Relaxed structures from a DFT study of a vacancy of Cu next to interstitial H in Cu2O (Pn-3m)

They can include metastable forms and reference structures, such as a clean host or a free molecule. Learned potentials proposed many of the starting structures, and made any amorphous part.

A periodic cell (Cu79HO40), relaxed in HSE06:
120
Lattice="-8.5633 4.2816 8.5633 8.5633 -8.5633 4.2816 8.5633 4.2816 8.5633" pbc="T T T"
Cu 1.077 -1.059 1.064
O 2.175 -2.101 2.142
Cu 3.263 -1.01 3.189
Cu 1.068 1.068 3.215
O 4.357 0.09 4.214
O 4.285 -4.27 4.282
O -0.006 -0.004 4.284
Cu 7.488 -7.498 5.348
Cu 7.49 -3.202 5.348
Cu 5.377 -1.017 5.307
Cu 3.252 1.1 5.319
Cu 5.353 -5.348 5.352
Cu 3.211 -3.203 5.359
Cu 1.073 -1.07 5.361
Cu -1.061 1.08 5.365
O 6.422 -6.425 6.425
O 2.132 -2.147 6.443
O 6.403 -2.123 6.402
O 2.154 2.13 6.419
O 6.408 2.141 6.409
O -2.122 2.16 6.442
Cu -5.39 3.2 7.45
Cu 7.495 -5.35 7.495
Cu 1.03 -3.243 7.471
Cu 5.342 -3.203 7.48
Cu 9.653 -3.217 7.478
Cu -1.055 -1.069 7.511
Cu 3.209 -1.075 7.509
Cu 7.485 -1.064 7.48
Cu -3.205 1.078 7.498
Cu 1.083 1.069 7.499
Cu 5.348 1.07 7.494
Cu -1.087 3.249 7.545
Cu 3.215 3.207 7.498
Cu 7.483 3.209 7.479
O -4.319 4.264 8.527
O 4.281 -4.282 8.562
O 8.574 -4.277 8.56
O 0.019 0.001 8.584
O 4.287 -0.003 8.58
O 8.558 0.003 8.56
O 4.29 4.275 8.574
Cu 9.639 -5.353 9.64
Cu 5.36 -5.348 9.638
Cu 3.218 -3.206 9.644
Cu 7.5 -3.211 9.634
Cu 5.357 -1.075 9.648
Cu 9.62 -1.068 9.645
Cu -1.066 1.08 9.637
Cu 7.48 1.061 9.647
Cu -3.225 3.224 9.616
Cu 11.741 -3.196 9.668
Cu 1.097 -1.061 9.662
Cu 3.218 1.065 9.652
Cu 1.035 3.243 9.678
Cu 5.34 3.187 9.658
O 2.18 -2.117 10.741
O 6.429 -2.146 10.715
O 10.664 -2.141 10.746
O 2.14 2.14 10.707
O 6.39 2.1 10.743
O -2.148 2.157 10.692
Cu -3.246 5.507 11.627
Cu 5.344 -3.248 11.745
Cu 1.079 -3.206 11.774
Cu 9.582 -3.193 11.839
Cu 13.924 -3.218 11.775
Cu -1.058 -1.078 11.769
Cu 7.528 -1.063 11.753
Cu 11.761 -1.064 11.79
Cu -3.212 1.085 11.77
Cu 1.085 1.064 11.785
Cu 9.663 1.105 11.764
Cu -1.076 3.224 11.768
Cu 3.22 3.191 11.784
Cu 7.48 3.193 11.786
Cu 5.356 5.341 11.778
Cu 1.057 5.354 11.768
Cu 3.323 -1.187 11.885
Cu 5.464 0.956 11.887
O 8.581 0.032 12.82
O 0.006 4.273 12.85
O 8.492 -4.222 12.94
O 0.009 -0.003 12.851
O 4.291 4.26 12.853
O 4.485 -0.208 13.047
H 5.055 -0.777 13.616
Cu 3.179 -3.246 13.906
Cu 11.771 -3.213 13.915
Cu 7.345 -3.07 13.888
Cu 1.08 -1.073 13.919
Cu 9.625 -1.059 13.908
Cu 7.531 1.103 13.914
Cu 1.091 3.188 13.9
Cu 5.363 3.198 13.928
Cu 3.197 5.341 13.899
Cu -1.079 5.352 13.902
Cu 3.325 0.957 14.025
O 6.192 -1.912 14.752
O 2.18 2.103 14.948
O 2.099 6.423 14.935
O 2.147 -2.144 14.991
O 10.694 -2.138 14.98
O 6.436 2.138 15.003
Cu 7.339 -1.03 15.901
Cu 3.219 3.196 16.041
Cu 1.052 5.352 16.033
Cu 3.183 -1.061 16.09
Cu 11.767 -1.069 16.054
Cu 5.346 1.104 16.097
O 8.478 -0.06 17.04
O 4.249 0.033 17.144
O 4.278 4.278 17.121
Cu 9.57 -1.096 18.129
Cu 5.336 -1.058 18.188
Cu 7.468 1.036 18.154
Cu 5.356 3.209 18.196
Cu 3.221 5.366 18.193
O 6.437 2.129 19.257
O 8.557 -0.002 21.394

A periodic cell (Cu79HO40), relaxed in DD-r2SCAN (12.1% exact exchange):
120
Lattice="-8.4975 4.2487 8.4975 8.4975 -8.4975 4.2487 8.4975 4.2487 8.4975" pbc="T T T"
Cu 1.072 -1.047 1.051
O 2.168 -2.074 2.124
Cu 3.254 -0.989 3.158
Cu 1.051 1.046 3.195
O 4.256 -4.232 4.25
O 4.349 0.109 4.166
O -0.016 -0.022 4.251
Cu 7.429 -7.445 5.302
Cu 5.313 -5.308 5.312
Cu 3.189 -3.177 5.324
Cu 7.435 -3.178 5.309
Cu 1.061 -1.07 5.325
Cu 5.35 -0.999 5.255
Cu -1.052 1.066 5.325
Cu 3.241 1.096 5.27
O 6.37 -6.383 6.376
O 2.115 -2.135 6.405
O 6.35 -2.107 6.352
O -2.102 2.143 6.393
O 2.144 2.107 6.367
O 6.358 2.122 6.353
Cu 7.44 -5.315 7.434
Cu 1.012 -3.23 7.411
Cu 5.295 -3.18 7.422
Cu 9.599 -3.205 7.402
Cu 7.425 -1.057 7.423
Cu -3.18 1.066 7.44
Cu 1.083 1.057 7.446
Cu 5.308 1.06 7.436
Cu -5.359 3.169 7.379
Cu 3.195 3.179 7.441
Cu 7.427 3.185 7.412
Cu -1.032 -1.057 7.47
Cu 3.185 -1.071 7.462
Cu -1.089 3.234 7.495
O -4.297 4.225 8.45
O 4.24 -4.249 8.499
O 8.521 -4.248 8.482
O 0.034 0.003 8.537
O 4.257 -0.003 8.52
O 8.487 0.006 8.498
O 4.263 4.238 8.512
Cu 7.453 -3.192 9.547
Cu -3.207 3.203 9.534
Cu 5.317 -5.309 9.564
Cu 9.571 -5.318 9.56
Cu 3.203 -3.169 9.585
Cu 11.644 -3.17 9.605
Cu 5.321 -1.071 9.577
Cu 9.543 -1.058 9.575
Cu 1.113 -1.038 9.614
Cu 7.406 1.043 9.584
Cu -1.052 1.08 9.568
Cu 3.187 1.065 9.57
Cu 5.284 3.145 9.599
Cu 1.006 3.237 9.609
O 6.391 -2.141 10.626
O 2.112 2.135 10.611
O -2.133 2.153 10.607
O 2.195 -2.078 10.689
O 10.575 -2.123 10.674
O 6.312 2.054 10.682
Cu -3.25 5.507 11.497
Cu 5.303 -3.241 11.636
Cu 7.484 -1.056 11.646
Cu 1.086 -3.167 11.691
Cu 13.824 -3.194 11.689
Cu -1.04 -1.071 11.68
Cu 11.671 -1.053 11.703
Cu -3.186 1.085 11.679
Cu 1.074 1.062 11.689
Cu 9.598 1.104 11.67
Cu 7.404 3.147 11.703
Cu -1.061 3.194 11.685
Cu 3.19 3.168 11.686
Cu 1.055 5.303 11.684
Cu 5.315 5.288 11.689
Cu 9.493 -3.158 11.761
Cu 3.35 -1.198 11.844
Cu 5.441 0.898 11.842
O 8.52 0.037 12.714
O 0.016 -0.002 12.755
O 0.016 4.23 12.762
O 4.261 4.214 12.757
O 8.398 -4.166 12.857
O 4.518 -0.271 13.01
H 5.098 -0.85 13.591
Cu 3.139 -3.237 13.798
Cu 11.679 -3.192 13.808
Cu 7.24 -3.003 13.75
Cu 1.077 -1.069 13.817
Cu 9.549 -1.049 13.797
Cu 7.49 1.108 13.809
Cu 1.105 3.142 13.784
Cu 5.329 3.165 13.828
Cu -1.063 5.3 13.805
Cu 3.169 5.289 13.787
Cu 3.354 0.9 13.935
O 6.077 -1.832 14.576
O 2.197 2.058 14.808
O 2.072 6.368 14.805
O 2.126 -2.14 14.887
O 10.605 -2.125 14.863
O 6.403 2.125 14.902
Cu 7.237 -0.991 15.737
Cu 11.667 -1.061 15.933
Cu 3.206 3.156 15.904
Cu 1.038 5.309 15.906
Cu 3.145 -1.055 15.982
Cu 5.307 1.111 15.991
O 8.389 -0.078 16.89
O 4.211 0.039 17.019
O 4.242 4.239 16.986
Cu 9.479 -1.102 17.971
Cu 5.292 -1.048 18.048
Cu 7.404 1.019 18.008
Cu 5.317 3.183 18.058
Cu 3.197 5.325 18.051
O 6.395 2.112 19.11
O 8.494 0 21.219

A periodic cell (Cu79HO40), relaxed in r2SCAN:
120
Lattice="-8.4939 4.2469 8.4939 8.4939 -8.4939 4.2469 8.4939 4.2469 8.4939" pbc="T T T"
Cu 1.073 -1.039 1.045
O 2.171 -2.061 2.123
Cu 3.264 -0.978 3.153
Cu 1.043 1.037 3.198
O 4.259 -4.222 4.248
O -0.022 -0.036 4.249
O 4.366 0.117 4.159
Cu 5.361 -0.996 5.249
Cu 7.422 -7.443 5.294
Cu 5.31 -5.305 5.31
Cu 3.189 -3.176 5.328
Cu 7.438 -3.176 5.311
Cu 1.056 -1.079 5.329
Cu -1.051 1.06 5.321
Cu 3.25 1.1 5.261
O 6.353 2.12 6.344
O 6.361 -6.387 6.372
O 2.113 -2.139 6.411
O 6.346 -2.111 6.353
O -2.1 2.14 6.388
O 2.146 2.101 6.36
Cu 7.434 -5.32 7.428
Cu 1.004 -3.24 7.405
Cu 5.286 -3.185 7.419
Cu 9.607 -3.215 7.39
Cu 7.42 -1.056 7.424
Cu -3.178 1.066 7.437
Cu 1.087 1.053 7.443
Cu 5.305 1.06 7.432
Cu -5.364 3.165 7.368
Cu 3.196 3.177 7.434
Cu 7.424 3.189 7.399
Cu -1.024 -1.052 7.477
Cu 3.182 -1.075 7.47
Cu -1.1 3.24 7.494
O 4.227 -4.251 8.497
O 8.521 -4.251 8.469
O 0.039 0.009 8.544
O 4.256 -0.002 8.518
O 8.48 0.01 8.497
O 4.26 4.24 8.504
Cu 9.571 -5.322 9.548
Cu 7.454 -3.195 9.533
Cu 3.178 1.077 9.549
Cu -3.21 3.212 9.526
Cu 5.31 -5.31 9.559
Cu 3.208 -3.159 9.59
Cu 11.636 -3.165 9.609
Cu 5.32 -1.073 9.574
Cu 9.536 -1.053 9.575
Cu 1.125 -1.02 9.625
Cu 7.39 1.037 9.586
Cu -1.051 1.092 9.567
Cu 5.267 3.139 9.599
Cu 0.988 3.251 9.603
O 6.394 -2.149 10.616
O 2.101 2.145 10.591
O -2.133 2.168 10.602
O 2.209 -2.061 10.696
O 10.568 -2.117 10.676
O 6.288 2.042 10.683
Cu -3.264 5.525 11.474
Cu 5.297 -3.256 11.609
Cu 7.494 -1.054 11.62
Cu 1.094 -3.152 11.692
Cu 13.822 -3.187 11.684
Cu -1.027 -1.068 11.676
Cu 11.669 -1.045 11.7
Cu -3.184 1.099 11.674
Cu 1.065 1.074 11.674
Cu 9.599 1.11 11.661
Cu 7.386 3.132 11.701
Cu -1.05 3.184 11.692
Cu 3.18 3.175 11.669
Cu 1.064 5.29 11.688
Cu 5.312 5.274 11.683
Cu 9.478 -3.146 11.762
Cu 3.372 -1.204 11.861
Cu 5.447 0.877 11.856
O 4.189 -4.27 12.685
O 8.518 0.042 12.699
O 0.025 0.003 12.752
O 0.024 4.22 12.77
O 4.26 4.198 12.752
O 8.374 -4.148 12.856
O 4.545 -0.297 13.029
H 5.136 -0.889 13.624
Cu 7.21 -2.978 13.727
Cu 3.117 -3.249 13.791
Cu 11.667 -3.19 13.797
Cu 1.083 -1.068 13.814
Cu 9.539 -1.047 13.787
Cu 7.504 1.125 13.8
Cu 1.122 3.127 13.778
Cu 5.331 3.153 13.825
Cu -1.054 5.286 13.816
Cu 3.167 5.276 13.779
Cu 3.38 0.877 13.939
O 6.042 -1.8 14.542
O 2.217 2.042 14.794
O 2.068 6.359 14.79
O 2.121 -2.145 14.89
O 10.589 -2.127 14.854
O 6.412 2.126 14.905
Cu 7.211 -0.976 15.71
Cu 11.649 -1.062 15.926
Cu 3.217 3.146 15.894
Cu 1.034 5.308 15.899
Cu 3.127 -1.053 15.991
Cu 5.306 1.13 16.002
O 8.372 -0.091 16.875
O 4.204 0.046 17.014
O 4.238 4.239 16.981
Cu 9.465 -1.116 17.952
Cu 5.287 -1.044 18.037
Cu 7.395 1.013 17.995
Cu 3.195 5.327 18.044
Cu 5.319 3.185 18.05
O 6.401 2.115 19.102
O 8.491 0.005 21.201

A periodic cell (Cu159HO80), relaxed in r2SCAN:
240
Lattice="4.2469 8.4939 12.7408 -4.2469 8.4939 -12.7408 -12.7408 8.4939 4.2469" pbc="T T T"
Cu -5.316 9.545 -11.69
O -6.374 10.604 -10.624
Cu -9.552 11.668 -9.563
Cu -11.675 13.822 -9.547
O -4.246 8.48 -8.496
O -8.515 12.734 -8.474
Cu -3.175 7.426 -7.429
Cu -5.29 9.558 -7.422
Cu -7.426 11.677 -7.42
Cu -3.168 11.661 -7.435
Cu -9.533 13.83 -7.386
Cu -15.929 15.927 -7.432
O -6.338 10.633 -6.352
O -14.86 14.88 -6.359
O -10.531 14.935 -6.286
Cu -7.438 13.733 -5.371
Cu -3.182 5.309 -5.312
Cu -5.318 7.44 -5.3
Cu -7.42 9.558 -5.311
Cu -3.187 9.561 -5.304
Cu -9.587 11.64 -5.346
Cu -11.632 13.835 -5.284
Cu -3.25 13.833 -5.252
Cu -13.777 15.923 -5.296
Cu -15.917 18.039 -5.309
Cu -5.343 11.74 -5.249
Cu -9.367 15.789 -5.121
O -12.719 12.743 -4.262
O -8.542 12.723 -4.295
O -4.265 8.517 -4.242
O -12.703 16.97 -4.228
O -4.366 12.857 -4.144
O -8.197 16.69 -3.949
H -7.603 16.096 -3.354
Cu -5.53 14.022 -3.268
Cu -1.07 5.316 -3.172
Cu -7.433 7.434 -3.186
Cu -3.199 7.456 -3.184
Cu -9.551 9.559 -3.177
Cu -5.322 9.595 -3.189
Cu -1.08 9.591 -3.196
Cu -11.659 11.683 -3.179
Cu -7.457 11.707 -3.207
Cu -9.616 13.735 -3.191
Cu -13.784 13.801 -3.188
Cu -1.102 13.819 -3.195
Cu -11.646 15.907 -3.165
Cu -13.769 18.038 -3.171
Cu -3.27 11.758 -3.143
Cu -9.367 17.862 -3.046
O -6.701 15.194 -2.451
O -2.167 10.653 -2.152
O -10.53 19.027 -2.19
O -6.368 6.374 -2.115
O -2.136 6.39 -2.127
O -10.589 10.637 -2.095
O -6.388 10.662 -2.134
O -10.607 14.836 -2.093
O -14.842 14.867 -2.114
O -2.167 14.882 -2.136
O -14.849 19.097 -2.121
Cu -7.514 14.02 -1.278
Cu -5.529 16.01 -1.28
Cu -3.185 5.326 -1.055
Cu -1.07 7.44 -1.06
Cu -7.439 9.591 -1.069
Cu -3.204 9.58 -1.065
Cu -13.791 11.689 -1.063
Cu -9.49 11.74 -1.094
Cu -5.312 11.691 -1.058
Cu -1.094 11.697 -1.072
Cu -3.196 13.806 -1.06
Cu -1.093 15.931 -1.071
Cu -11.636 18.033 -1.087
Cu -13.806 20.176 -1.061
Cu -1.074 3.174 -1.046
Cu -5.309 7.445 -1.049
Cu -11.683 13.788 -1.033
Cu -13.79 15.944 -1.047
Cu -9.615 15.936 -0.995
Cu -7.442 18.114 -0.994
O -8.386 12.855 -0.112
O -4.363 16.883 -0.116
O -4.238 4.269 0.021
O -8.489 8.51 -0.012
O -4.247 8.511 0.019
O -0.008 8.491 0.012
O -12.747 12.733 0.032
O -4.246 12.741 0.006
O -0.023 12.747 0.004
O -12.729 17.023 0.01
O -8.543 17.039 0.02
O -0.009 16.976 -0.011
O -12.764 21.255 -0.002
Cu -7.393 11.757 0.994
Cu -9.496 13.837 0.996
Cu -3.268 15.886 0.988
Cu -7.459 15.952 1.038
Cu -5.345 17.992 0.993
Cu -3.184 3.187 1.069
Cu -5.308 5.327 1.079
Cu -1.059 5.307 1.07
Cu -3.185 7.438 1.08
Cu -7.43 7.456 1.064
Cu -1.073 9.549 1.075
Cu -9.549 9.563 1.058
Cu -5.328 9.581 1.065
Cu -11.674 11.674 1.082
Cu -3.193 11.675 1.075
Cu -5.314 13.804 1.055
Cu -1.092 13.822 1.055
Cu -11.672 15.931 1.061
Cu -9.596 18.092 1.094
Cu -11.71 20.201 1.074
Cu -7.432 20.17 1.053
O -6.372 6.395 2.133
O -2.124 6.364 2.141
O -10.605 10.613 2.135
O -2.138 10.607 2.139
O -6.409 10.654 2.107
O -10.601 14.836 2.095
O -6.391 14.877 2.083
O -2.167 14.898 2.099
O -6.345 19.096 2.092
O -10.654 19.153 2.154
Cu -5.313 15.919 3.149
Cu -1.057 3.164 3.18
Cu -3.194 5.297 3.201
Cu -9.545 7.431 3.199
Cu -5.305 7.432 3.216
Cu -1.058 7.434 3.201
Cu -11.68 9.549 3.185
Cu -3.183 9.545 3.219
Cu -7.439 9.565 3.182
Cu 1.056 9.562 3.194
Cu -9.538 11.677 3.188
Cu -5.311 11.681 3.18
Cu -1.076 11.678 3.189
Cu -11.667 13.787 3.172
Cu -7.431 13.805 3.158
Cu -3.186 13.8 3.178
Cu 1.057 13.814 3.185
Cu -9.555 15.914 3.168
Cu -1.082 15.936 3.17
Cu -7.423 18.047 3.164
Cu -3.186 18.031 3.173
Cu -11.701 18.066 3.203
Cu -9.568 20.204 3.202
Cu -11.697 22.31 3.191
O 0.019 4.22 4.235
O -12.737 12.739 4.247
O -8.468 12.738 4.242
O -0.014 12.751 4.239
O -8.495 16.988 4.23
O -4.241 16.957 4.227
O -8.458 8.472 4.266
O -4.231 8.473 4.289
O -0.005 8.508 4.27
O -4.214 12.706 4.254
O -8.487 21.256 4.256
Cu -1.038 5.282 5.3
Cu -3.166 7.408 5.341
Cu 1.057 7.418 5.319
Cu -9.533 9.541 5.315
Cu -5.294 9.54 5.334
Cu -11.668 11.674 5.309
Cu -7.413 11.67 5.308
Cu 1.066 11.697 5.289
Cu -9.54 13.796 5.3
Cu -5.291 13.776 5.301
Cu -1.069 13.802 5.316
Cu -11.678 15.919 5.309
Cu -7.433 15.913 5.29
Cu -3.184 15.904 5.304
Cu -9.56 18.047 5.3
Cu -5.313 18.017 5.28
Cu -11.694 20.177 5.31
Cu -7.438 20.164 5.297
Cu -9.549 22.313 5.323
Cu -7.369 7.46 5.363
Cu -1.096 9.53 5.359
Cu -3.209 11.618 5.358
O -6.392 19.066 6.336
O -2.091 6.336 6.377
O 2.104 6.329 6.383
O -10.6 10.611 6.372
O -6.359 10.603 6.382
O -6.369 14.842 6.353
O -10.61 14.853 6.36
O -2.128 14.856 6.387
O -10.622 19.112 6.367
O -2.196 10.535 6.458
Cu -0.998 7.437 7.373
Cu -7.409 9.541 7.447
Cu 1.09 9.59 7.395
Cu -9.534 11.666 7.445
Cu -5.294 11.655 7.443
Cu -11.666 13.786 7.424
Cu -7.42 13.782 7.436
Cu -3.176 13.773 7.442
Cu -9.552 15.906 7.433
Cu -5.309 15.911 7.419
Cu -7.44 18.015 7.421
Cu -9.547 20.176 7.423
Cu -1.098 11.641 7.458
Cu -3.049 9.369 7.621
O 0.013 8.541 8.447
O -8.464 12.716 8.521
O -4.229 12.701 8.508
O -0.009 12.733 8.478
O -8.487 16.958 8.501
O -4.253 16.986 8.483
Cu 1.033 7.458 9.533
Cu -0.997 9.619 9.549
Cu -7.371 11.622 9.531
Cu -9.538 18.048 9.543
Cu 3.165 9.558 9.562
Cu -3.166 11.648 9.575
Cu 1.05 11.674 9.563
Cu -9.551 13.769 9.577
Cu -5.294 13.767 9.566
Cu -1.059 13.806 9.553
Cu -7.419 15.9 9.561
O -2.094 10.612 10.65
O 2.095 10.602 10.646
O -6.35 14.845 10.621
O -10.588 19.141 10.581
Cu 0.995 9.498 11.645
Cu -5.286 11.642 11.649
Cu -1.045 11.694 11.702
Cu -7.433 13.803 11.68
Cu -3.194 13.807 11.689
Cu -9.571 15.912 11.673
Cu -5.299 15.927 11.676
Cu -7.423 18.063 11.689
O -4.271 12.738 12.74
O -8.513 16.998 12.727
Cu -5.328 13.811 13.804
Cu -7.448 15.942 13.799
O -6.383 14.884 14.87
